Relaxed point defects in In2TeSe4 (I4/m)

Each is one defect in a periodic cell, named by the atoms that it adds and removes. Nearby atoms may have rearranged, and its site needn't be the most stable one. Unless it was free, the lattice is the bulk crystal's, which may come from another functional.

One Te vacancy (In18Se36Te8), relaxed in r2SCAN+rVV10:
62
Lattice="-3.783 -3.783 -10.4476 -11.349 3.783 -24.3778 15.132 7.566 6.9651" pbc="T T T"
Se -12.736 1.312 -31.361
In -7.545 3.739 -29.569
Se -9.973 1.426 -27.905
In -7.554 3.69 -26.055
Se -9.955 -1.285 -24.404
Se -9.048 2.491 -24.374
Te -3.748 3.728 -24.361
Se -6.207 5.191 -24.363
Se -2.299 6.198 -24.32
In -7.571 3.693 -22.677
Te -7.52 -0.023 -20.908
Se -6.114 2.404 -20.905
Se -1.388 5.113 -20.899
Se -5.088 6.091 -20.873
Te 0.035 7.543 -20.887
Se 2.478 6.165 -20.849
In -7.539 3.743 -19.158
In -0.001 3.768 -19.127
In 3.732 7.737 -19.116
Se -5.2 1.314 -17.415
Se -1.307 2.314 -17.378
Te -3.765 3.765 -17.404
Se 1.296 5.254 -17.4
Se -2.32 6.202 -17.387
Se 2.328 9.013 -17.397
In -3.706 0.009 -15.708
In 0.066 3.74 -15.661
In 3.744 7.699 -15.716
Se -5.228 -1.455 -14.161
Se 2.497 6.151 -13.961
Se 1.525 2.424 -13.921
Se -1.38 5.063 -13.921
Se 5.177 8.973 -13.904
Se -2.446 1.262 -13.782
In -4.031 -0.175 -12.255
In 0.056 3.73 -12.186
In 3.83 7.534 -12.187
Se -3.941 -2.3 -10.481
Se 2.389 1.288 -10.459
Se -1.295 2.286 -10.466
Te 3.739 3.774 -10.383
Se 1.318 5.212 -10.442
Se 5.22 6.202 -10.408
In -0.01 3.746 -8.712
In 7.61 3.821 -8.714
Se -2.468 1.266 -7.165
Te 0.042 -0.077 -7.005
Se 1.466 2.431 -6.999
Se 6.161 5.11 -6.967
Te 7.517 7.687 -7.038
Se 5.118 1.411 -6.92
In 7.629 3.767 -5.272
Se 6.337 2.356 -3.492
Se 8.762 5.485 -3.481
Se 9.924 8.89 -3.503
Se 2.412 1.327 -3.438
Te 3.858 3.695 -3.441
In 7.667 3.716 -1.704
In 11.111 7.378 -1.733
Se 9.934 6.076 0.175
In 7.585 3.769 1.774
Se 12.838 6.237 3.454
